Relaxed surfaces of Cr8NiCd3S16 (P63mc)

Miller indices refer to the conventional cell with roughly a = 7.2 Å, c = 23.4 Å. A slab's termination, or an adsorbate's site, needn't be the most stable one. Unless it was free, the lattice is the bulk crystal's, which may come from another functional.

A (0001) slab (6 Cd, 16 Cr, 2 Ni and 32 S atoms, net moment 44 μB), relaxed in r2SCAN with the first 31 atoms held:
56
Lattice="7.2138 0 0 -3.6069 6.2474 0 0 0 36.6788" pbc="T T F"
Cd 3.607 2.082 11.515
Cr 0 4.165 12.205
Cd 0 0 12.968
S 0 2.348 13.781
S -1.573 5.073 13.781
S 1.573 5.073 13.781
S 3.607 2.082 14.014
Cr -1.798 3.127 15.216
Cr 1.798 3.127 15.216
Cr 0 6.241 15.216
S 0 4.165 16.366
S 1.821 1.051 16.531
S 5.393 1.051 16.531
S 3.607 4.145 16.531
Ni 3.607 2.082 17.407
Cr 0 0 17.855
Cd 0 4.165 18.824
S 0 1.798 19.474
S -2.05 5.349 19.474
S 2.05 5.349 19.474
S 3.607 2.082 19.612
Cr 1.806 1.043 20.862
Cr 5.408 1.043 20.862
Cr 3.607 4.162 20.862
S 0 0 22.105
S 3.607 0.243 22.259
S 2.014 3.002 22.259
S 5.2 3.002 22.259
Cd 0 4.165 23.149
Cr 3.607 2.082 23.839
Cd 0 0 24.602
S 1.529 0.883 7.842
S 5.685 0.883 7.842
Cd 3.607 2.082 7.821
S 3.607 4.482 7.842
S 0 4.165 8.014
Cr 0 2.076 9.206
Cr -1.809 5.209 9.206
Cr 1.809 5.209 9.206
S 0 0 10.493
S -1.587 3.249 10.654
S 1.587 3.249 10.654
S 0 5.997 10.654
S 2.029 1.172 25.415
S 5.184 1.172 25.415
S 3.607 3.904 25.415
S 0 4.165 25.633
Cr 3.607 0.051 26.838
Cr 1.848 3.098 26.838
Cr 5.366 3.098 26.838
S 3.607 2.082 28.104
S 0 2.196 28.202
S -1.705 5.149 28.202
S 1.705 5.149 28.202
Cr 0 0 28.815
Ni 0 4.165 29.102

A (10-12) slab (12 Cd, 32 Cr, 4 Ni and 64 S atoms, net moment 86 μB), relaxed in r2SCAN with the first 43 atoms held:
112
Lattice="7.2138 0 0 0 26.4108 0 0 0 25.388" pbc="T T F"
S 0 10.434 10.728
S 3.607 7.161 11.01
Cr 1.809 8.794 11.003
Cr 5.405 8.794 11.003
Cr 1.809 21.996 11.008
Cr 5.405 21.996 11.008
S 1.557 13.596 11.059
S 5.657 13.596 11.059
Ni 0 24.42 11.124
S 0 7.241 11.354
S 3.607 16.59 11.371
S 3.607 3.134 11.512
S 0 16.339 11.512
Cr 1.801 1.546 11.843
Cr 5.413 1.546 11.843
S 0 3.155 11.8
Cd 3.607 12.464 11.795
S 3.607 26.376 11.851
S 2.034 19.811 12.044
S 5.18 19.811 12.044
S 0 26.364 12.168
S 3.607 22.519 12.467
S 0 22.673 12.527
Cd 3.607 5.334 12.694
Cd 0 18.54 12.694
Cr 0 14.258 12.761
Ni 0 10.23 12.959
S 1.786 8.971 13.453
S 5.428 8.971 13.453
Cd 3.607 24.684 13.63
Cr 0 7.311 13.763
Cd 3.607 16.274 13.841
Cr 3.607 20.523 13.752
S 0 12.173 14.003
S 1.573 5.495 14.113
S 5.641 5.495 14.113
S 1.593 1.85 14.23
S 5.621 1.85 14.23
Cr 0 3.677 14.168
S 3.607 11.916 14.188
S 1.593 14.94 14.444
S 5.621 14.94 14.444
Cr 0 0.07 14.591
Cr 3.607 16.923 7.59
Ni 3.607 12.915 7.826
Cd 0 9.797 7.97
S 1.775 11.775 7.951
S 5.439 11.775 7.951
Cd 0 0.063 8.229
Cr 3.607 10.264 8.429
S 2.045 8.415 8.522
S 5.169 8.415 8.522
S 2.072 4.806 8.639
S 5.142 4.806 8.639
S 0 14.863 8.588
S 3.607 14.888 8.582
Cr 0 23.786 8.589
Cr 3.607 6.557 8.795
Cd 0 19.235 8.796
S 1.995 17.888 8.9
S 5.219 17.888 8.9
Cr 3.607 3.125 9.213
S 2.027 1.275 9.367
S 5.187 1.275 9.367
S 0 21.537 9.418
Cr 0 12.652 9.521
S 3.607 21.126 9.587
Cr 3.607 25.932 9.661
S 1.883 24.178 9.848
S 5.331 24.178 9.848
Cd 0 5.01 10.037
Cr 1.755 15.694 10.005
Cr 5.459 15.694 10.005
Cr 3.607 18.911 10.5
S 3.607 10.272 10.695
S 1.527 24.678 14.896
S 5.687 24.678 14.896
S 3.607 18.493 15.01
Cr 0 22.837 15.021
Cr 3.607 9.674 15.115
S 0 18.176 15.123
S 1.873 21.217 15.272
S 5.341 21.217 15.272
Cr 1.821 12.801 15.599
Cr 5.393 12.801 15.599
Cd 3.607 2.086 15.899
Cr 0 15.917 16.044
S 0 7.309 16.202
S 3.607 7.448 16.239
Cr 1.848 5.803 16.339
Cr 5.365 5.803 16.339
Cd 0 9.759 16.281
S 0 4.223 16.542
Cr 1.734 19.117 16.538
Cr 5.48 19.117 16.538
S 2.139 10.694 16.669
S 5.075 10.694 16.669
Ni 3.607 21.566 16.687
S 3.607 4.372 16.902
S 0 13.663 16.917
S 0 0.147 17.007
S 3.607 13.475 16.977
Cr 1.779 24.956 17.149
Cr 5.435 24.956 17.149
S 3.607 0.062 17.331
S 0 23.338 17.342
Cd 3.607 15.848 17.415
S 1.49 16.997 17.591
S 5.723 16.997 17.591
S 3.607 23.502 17.633
S 0 19.917 17.8
S 3.607 19.754 17.921

A (10-10) slab (12 Cd, 32 Cr, 4 Ni and 64 S atoms, net moment 88 μB), relaxed in r2SCAN:
112
Lattice="7.2138 0 0 0 23.2683 0 0 0 28.9572" pbc="T T F"
S 3.607 22.195 7.107
S 0 21.833 7.388
Cd 3.607 19.864 7.795
S 1.595 18.591 8.291
S 5.619 18.591 8.291
Cr 1.844 23.081 8.388
Cr 5.37 23.081 8.388
S 0 1.104 9.122
Cr 0 20.126 9.149
S 3.607 1.313 9.179
Cr 3.607 5.728 9.493
S 3.607 15.797 9.49
S 0 15.928 9.498
Ni 0 13.891 9.859
Cr 1.83 17.235 10.219
Cr 5.384 17.235 10.219
S 1.559 21.693 10.193
S 5.655 21.693 10.193
S 1.965 4.373 10.297
S 5.249 4.373 10.297
S 1.8 12.918 10.499
S 5.414 12.918 10.499
Cd 0 2.959 10.714
S 0 18.64 11.052
Cr 3.607 2.729 11.182
S 3.607 7.096 11.321
S 3.607 18.486 11.325
Cr 0 23.141 11.252
Cr 3.607 14.331 11.396
Cd 3.607 20.957 11.388
S 0 7.184 11.504
Cd 3.607 9.56 11.643
Cr 0 11.939 11.571
S 1.767 1.327 12.287
S 5.447 1.327 12.287
Cr 1.764 5.778 12.324
Cr 5.45 5.778 12.324
S 2.058 15.949 12.286
S 5.156 15.949 12.286
S 1.516 10.321 12.564
S 5.697 10.321 12.564
S 3.607 4.358 13.034
Ni 0 2.24 13.406
S 0 4.482 13.371
Cr 0 8.647 13.409
Cr 3.607 17.331 13.427
Cd 0 19.528 13.35
S 0 22.062 13.392
S 3.607 12.976 13.521
Cd 0 15.441 13.52
S 0 12.928 13.639
S 3.607 21.873 13.677
S 1.6 7.104 14.326
S 5.613 7.104 14.326
Cr 1.804 0.066 14.371
Cr 5.41 0.066 14.371
Cr 1.803 11.7 14.587
Cr 5.41 11.7 14.587
S 2.007 18.738 14.631
S 5.207 18.738 14.631
S 3.607 1.293 15.318
S 0 10.239 15.28
S 0 1.342 15.436
Cd 3.607 3.807 15.437
Cr 0 5.696 15.53
Cr 3.607 20.281 15.548
Cd 3.607 7.894 15.607
S 3.607 10.428 15.565
Ni 3.607 13.874 15.551
S 3.607 16.116 15.586
S 0 15.992 15.923
S 2.091 21.956 16.393
S 5.123 21.956 16.393
Cr 1.843 17.412 16.633
Cr 5.371 17.412 16.633
S 1.549 4.315 16.671
S 5.664 4.315 16.671
S 1.84 12.961 16.671
S 5.374 12.961 16.671
Cd 0 21.194 17.314
Cr 3.607 0.305 17.387
S 3.607 18.819 17.453
Cr 0 2.697 17.561
S 0 6.851 17.632
Cd 0 9.323 17.569
S 0 18.73 17.636
Cr 3.607 11.507 17.705
Cr 0 14.363 17.775
S 3.607 7.006 17.905
Cd 3.607 14.593 18.243
S 1.807 1.284 18.458
S 5.407 1.284 18.458
Cr 1.777 5.601 18.738
Cr 5.437 5.601 18.738
S 1.642 16.007 18.66
S 5.572 16.007 18.66
S 2.048 10.059 18.764
S 5.166 10.059 18.764
Ni 3.607 2.257 19.098
S 0 4.163 19.467
S 3.607 4.294 19.459
Cr 0 17.362 19.464
Cr 3.607 8.492 19.808
S 3.607 12.738 19.835
S 0 12.947 19.778
Cr 1.763 11.447 20.569
Cr 5.45 11.447 20.569
S 2.012 6.957 20.666
S 5.202 6.957 20.666
Cd 0 8.23 21.163
S 3.607 10.199 21.569
S 0 10.561 21.85

A (10-11) slab (12 Cd, 32 Cr, 4 Ni and 64 S atoms, net moment 86 μB), relaxed in r2SCAN with the first 42 atoms held:
112
Lattice="7.2138 0 0 3.6069 24.0924 0 0 0 26.2298" pbc="T T F"
S 7.214 10.21 10.943
S 3.607 10.363 11.005
Cr 7.214 2.776 11.1
Cd 3.607 18.704 11.067
Cr 1.798 8.829 11.647
Cr 5.416 8.829 11.647
Cd 7.214 12.583 11.58
Cr 7.214 20.876 11.644
Cd 3.607 4.984 11.696
S 1.557 1.127 11.886
S 5.657 1.127 11.886
S 7.214 7.242 12.027
Cr 3.607 14.551 12.111
S 3.607 7.398 12.344
Cr 3.607 23.423 12.334
Cd 7.214 16.76 12.702
S 5.428 21.872 13.006
S 9 21.872 13.006
Ni 3.607 10.674 13.224
S 7.214 19.174 13.349
S 7.214 3.435 13.436
S 3.607 18.88 13.546
S 5.2 15.599 13.594
S 9.228 15.599 13.594
S 3.607 3.521 13.711
S 3.607 12.805 13.796
S 1.821 9.561 13.993
S 5.393 9.561 13.993
S 7.214 12.597 14.035
Cr 1.806 1.965 14.121
Cr 5.408 1.965 14.121
Cd 7.214 5.848 14.084
Ni 7.214 22.45 14.229
S 7.214 0.428 14.49
Cr 3.607 8.017 14.673
Cr 5.405 20.064 14.67
Cr 9.023 20.064 14.67
S 3.607 0.489 14.801
Cr 3.607 16.887 14.892
Cr 5.408 13.742 15.124
Cr 9.02 13.742 15.124
Cr 7.214 10.567 15.351
S 3.607 22.01 7.188
S 3.607 4.907 7.26
S 7.214 20.564 7.471
S 7.214 5.126 7.634
Ni 7.214 12.288 7.742
S 5.471 17.352 7.748
S 8.957 17.352 7.748
S 3.607 14.25 7.912
S 1.794 11.151 8.05
S 5.42 11.151 8.05
S 7.214 14.364 7.959
Cr 1.802 3.638 8.186
Cr 5.412 3.638 8.186
S 3.607 2.079 8.268
Cd 3.607 7.078 8.306
Ni 3.607 23.882 8.34
S 7.214 2 8.747
Cr 7.214 9.837 8.715
Cr 7.214 18.417 8.739
Cr 5.392 21.541 8.765
Cr 9.035 21.541 8.765
Cr 5.387 15.447 9.009
Cr 9.041 15.447 9.009
S 1.559 7.994 9.337
S 5.655 7.994 9.337
Cr 3.607 12.27 9.316
Cr 7.214 6.214 9.8
S 7.214 22.513 9.911
S 3.607 22.581 10.128
S 7.214 16.522 10.226
S 5.682 19.73 10.171
S 8.746 19.73 10.171
S 1.579 4.454 10.346
S 5.635 4.454 10.346
Cd 3.607 0.918 10.416
S 3.607 16.285 10.448
S 2.048 13.568 10.618
S 5.165 13.568 10.618
S 2.068 6.278 15.348
S 5.145 6.278 15.348
Cr 3.607 4.534 15.948
S 3.607 21.094 15.852
S 7.214 21.058 15.904
Cd 3.607 10.765 15.983
S 5.087 18.245 16.248
S 9.341 18.245 16.248
S 3.607 14.872 16.285
S 2.011 2.771 16.426
S 5.203 2.771 16.426
S 7.214 14.797 16.447
S 5.638 11.891 16.705
S 8.789 11.891 16.705
Cd 7.214 17.25 16.758
Cd 3.607 23.469 16.836
S 7.214 8.71 17.006
Cr 3.607 1.01 17.05
S 3.607 8.562 17.072
Cd 7.214 3.773 17.444
Cr 1.771 7.124 17.457
Cr 5.443 7.124 17.457
Cr 3.607 19.716 17.66
Cr 7.214 13.05 17.986
S 3.607 5.641 18.102
Cr 7.214 21.755 18.073
S 5.734 23.654 18.064
S 8.693 23.654 18.064
S 7.214 5.936 18.493
Cd 3.607 13.609 18.672
S 5.435 20.351 18.733
S 8.992 20.351 18.733
